Relaxed structures: I-42d MgGeAs2(101) on C2/c Ta2O5(110)

2 cells of MgGeAs2(101) on 2 of Ta2O5(110), with [1-1-1] along [1-10]; the film is strained by +2.5% and −4.2% in the plane and +1.1% along its normal. The learned potential PET-MAD placed the film on the substrate, for up to three pairs of terminations. DFT then relaxed up to 6 Å on each side of the interface, with the rest of the substrate held and the rest of the film rigid, and the same atoms of each slab alone.

The interface (40 As, 20 Ge, 20 Mg, 80 O and 32 Ta atoms), relaxed in r2SCAN+rVV10:
192
Lattice="-1.585 6.6548 0 -11.0218 0 0 0 0 57.6" pbc="T T F"
O -9.957 6.513 6.832
O -4.446 6.513 6.832
O -8.931 3.45 6.965
O -3.42 3.45 6.965
Ta -8.878 1.623 7.479
Ta -3.367 1.623 7.479
O -11.392 3.926 7.886
O -5.881 3.926 7.886
O -10.588 1.407 7.985
O -5.077 1.407 7.985
Ta -9.732 5.003 8.075
Ta -4.222 5.003 8.075
O -7.684 1.763 8.842
O -2.173 1.763 8.842
O -8.17 5.627 8.922
O -2.66 5.627 8.922
Ta -11.549 2.69 9.308
Ta -6.038 2.69 9.308
O -10.886 5.959 9.398
O -5.375 5.959 9.398
O -9.727 3.523 9.734
O -4.217 3.523 9.734
Ta -12.444 6.007 10.443
Ta -6.933 6.007 10.443
O -11.137 1.186 10.546
O -5.626 1.186 10.546
O -7.01 3.858 10.468
O -1.5 3.858 10.468
O -8.46 1.565 11.466
O -2.949 1.565 11.466
Ta -8.825 3.437 11.512
Ta -3.314 3.437 11.512
O -8.717 5.546 11.564
O -3.206 5.546 11.564
O -11.486 5.787 12.244
O -5.976 5.787 12.244
O -10.363 3.413 12.504
O -4.852 3.413 12.504
Ta -8.113 0.199 12.73
Ta -2.603 0.199 12.73
O -7.607 3.611 13.013
O -2.096 3.611 13.013
O -6.585 0.906 13.482
O -1.074 0.906 13.482
Ta -11.589 4.319 13.766
Ta -6.078 4.319 13.766
O -9.34 1.105 13.991
O -3.829 1.105 13.991
O -9.801 5.385 14.251
O -4.29 5.385 14.251
O -7.046 5.638 14.899
O -1.535 5.638 14.899
Ta -10.869 1.094 15.024
Ta -5.358 1.094 15.024
O -11.229 2.971 15.073
O -5.718 2.971 15.073
O -8.474 3.305 15.93
O -2.963 3.305 15.93
Ta -8.834 5.182 15.979
Ta -3.323 5.182 15.979
O -7.146 0.638 16.103
O -1.635 0.638 16.103
O -9.902 0.891 16.751
O -4.391 0.891 16.751
O -10.363 5.171 17.011
O -4.852 5.171 17.011
Ta -8.113 1.957 17.237
Ta -2.603 1.957 17.237
O -7.607 5.37 17.52
O -2.096 5.37 17.52
O -6.585 2.665 17.989
O -1.074 2.665 17.989
Ta -11.589 6.077 18.273
Ta -6.078 6.077 18.273
O -9.34 2.863 18.498
O -3.829 2.863 18.498
O -8.216 0.489 18.758
O -2.705 0.489 18.758
O -11.004 0.72 19.448
O -5.452 0.742 19.437
Ta -10.879 2.859 19.508
Ta -5.353 2.871 19.54
O -11.251 4.727 19.57
O -5.709 4.742 19.578
O -8.419 5.11 20.395
Ta -7.219 0.305 20.469
Ta -1.737 0.263 20.523
O -7.147 2.419 20.58
O -1.648 2.413 20.639
O -2.997 5.064 20.572
O -9.938 2.698 21.212
O -8.882 0.243 21.29
O -4.464 2.678 21.278
O -3.357 0.216 21.449
Ta -8.162 3.714 21.719
Ta -2.629 3.618 21.83
O -6.2 0.523 22.21
O -0.644 0.513 22.218
O -6.66 4.359 22.637
Ta -9.866 1.132 22.699
O -1.192 4.404 22.678
Ta -4.441 1.092 22.827
O -9.328 4.717 22.917
O -8.312 2.277 23.095
O -2.808 2.138 23.161
O -3.814 4.556 23.268
O -10.71 6.568 23.873
O -10.905 2.428 23.964
O -5.459 2.387 24.014
Ta -10.77 4.363 24.031
Mg -7.174 1.028 24.051
Mg -1.458 1.05 24.134
Ta -5.41 4.36 24.067
O -5.759 6.355 24.063
As -1.668 5.635 25.492
As -9.094 4.289 26.072
Ge -7.48 0.068 26.472
As -2.358 1.451 26.493
As -5.226 4.335 26.813
Ge -2.776 3.836 26.854
As -9.883 0.443 27.173
Ge -5.421 6.64 27.727
Ge -10.182 2.957 27.793
As -6.116 0.437 28.44
As -1.246 3.827 28.724
Mg -6.202 2.944 29.023
Mg -1.603 6.27 29.303
As -8.71 3.254 29.754
As -4.085 6.628 29.791
Mg -2.349 2.452 30.511
Mg -8.653 5.779 30.511
As -4.758 3.135 31.287
As -11.061 6.463 31.287
Ge -9.46 2.149 31.828
Ge -4.742 5.477 31.828
As -0.696 2.868 32.471
As -7 6.196 32.471
Ge -5.575 1.853 33.161
Ge -11.879 5.18 33.161
As -7.89 2.485 33.661
As -3.172 5.812 33.661
Mg -1.7 1.601 34.493
Mg -8.003 4.928 34.493
As -4.169 2.209 35.123
As -10.472 5.536 35.123
Mg -8.833 1.358 35.807
Mg -4.114 4.686 35.807
As -11.241 2.042 36.582
As -6.523 5.369 36.582
Ge -4.922 1.056 37.124
Ge -11.226 4.383 37.124
As -7.18 1.775 37.766
As -2.461 5.102 37.766
Ge -1.037 0.759 38.456
Ge -7.341 4.087 38.456
As -3.352 1.391 38.956
As -9.656 4.719 38.956
Mg -8.184 0.507 39.788
Mg -3.465 3.835 39.788
As -10.653 1.115 40.419
As -5.934 4.443 40.419
Mg -4.295 0.265 41.102
Mg -10.598 3.592 41.102
As -6.703 0.948 41.877
As -1.985 4.276 41.877
Ge -6.688 3.289 42.419
Ge -1.969 6.617 42.419
As -2.642 0.681 43.062
As -8.945 4.008 43.062
Ge -2.803 2.993 43.751
Ge -9.106 6.321 43.751
As -9.836 0.298 44.251
As -5.117 3.625 44.251
Mg -9.949 2.741 45.083
Mg -5.231 6.069 45.083
As -1.396 3.417 45.736
As -7.714 6.596 45.775
Mg -5.934 2.481 46.439
Mg -12.317 5.889 46.428
As -3.758 6.602 47.027
As -8.431 2.877 47.209
Ge -2.138 2.22 47.729
Ge -8.397 5.249 47.73
As -10.648 5.959 48.432
As -4.319 3.131 48.602
Ge -4.575 5.598 49.032
Ge -9.018 1.636 49.293
Mg -6.22 1.546 49.565
As -0.556 1.998 49.742
As -6.98 5.707 49.684
Mg -1.313 4.675 49.933
As -3.051 6.554 50.781

The strained slab of I-42d MgGeAs2(101) alone (40 As, 20 Ge and 20 Mg atoms), relaxed in r2SCAN+rVV10:
80
Lattice="-1.585 6.6548 0 -11.0218 0 0 0 0 40.32" pbc="T T F"
As -1.01 4.223 7.162
Mg -2.187 6.481 8.027
As -3.025 0.864 8.169
Mg -7.352 3.022 8.193
As -9.777 4.516 8.298
Ge -7.67 0.343 8.752
Ge -2.573 3.163 8.858
As -5.085 3.948 9.317
As -9.929 0.854 9.659
Ge -5.396 6.274 10.109
Ge -10.18 3.147 10.381
As -6.141 0.126 10.688
As -1.437 3.681 10.918
Mg -6.055 2.641 11.467
Mg -1.558 6.171 11.62
As -8.569 3.312 12.219
As -4.056 6.62 12.16
Mg -2.326 2.439 12.899
Mg -8.63 5.767 12.899
As -4.735 3.123 13.675
As -11.038 6.45 13.675
Ge -9.438 2.137 14.216
Ge -4.719 5.464 14.216
As -11.695 2.856 14.859
As -6.977 6.183 14.859
Ge -5.553 1.841 15.549
Ge -11.856 5.168 15.549
As -7.868 2.472 16.049
As -3.149 5.8 16.049
Mg -1.677 1.589 16.881
Mg -7.981 4.916 16.881
As -4.146 2.196 17.511
As -10.45 5.524 17.511
Mg -8.81 1.346 18.195
Mg -4.092 4.673 18.195
As -11.218 2.029 18.97
As -6.5 5.357 18.97
Ge -4.899 1.043 19.512
Ge -11.203 4.371 19.512
As -7.157 1.762 20.154
As -2.438 5.09 20.154
Ge -1.014 0.747 20.844
Ge -7.318 4.074 20.844
As -3.329 1.379 21.344
As -9.633 4.706 21.344
Mg -8.161 0.495 22.176
Mg -3.442 3.822 22.176
As -10.63 1.103 22.807
As -5.911 4.43 22.807
Mg -4.272 0.252 23.49
Mg -10.575 3.58 23.49
As -6.68 0.936 24.265
As -1.962 4.263 24.265
Ge -6.665 3.277 24.807
Ge -1.946 6.604 24.807
As -2.619 0.669 25.45
As -8.922 3.996 25.45
Ge -2.78 2.981 26.139
Ge -9.083 6.308 26.139
As -9.813 0.285 26.639
As -5.095 3.612 26.639
Mg -9.926 2.729 27.471
Mg -5.208 6.056 27.471
As -1.373 3.404 28.124
As -7.692 6.584 28.163
Mg -5.911 2.468 28.827
Mg -12.294 5.877 28.816
As -3.735 6.59 29.415
As -8.408 2.865 29.597
Ge -2.115 2.208 30.117
Ge -8.374 5.236 30.118
As -10.625 5.946 30.82
As -4.296 3.119 30.99
Ge -4.552 5.586 31.42
Ge -8.995 1.623 31.681
Mg -6.197 1.534 31.953
As -0.533 1.985 32.13
As -6.958 5.694 32.072
Mg -1.29 4.663 32.321
As -3.029 6.542 33.169
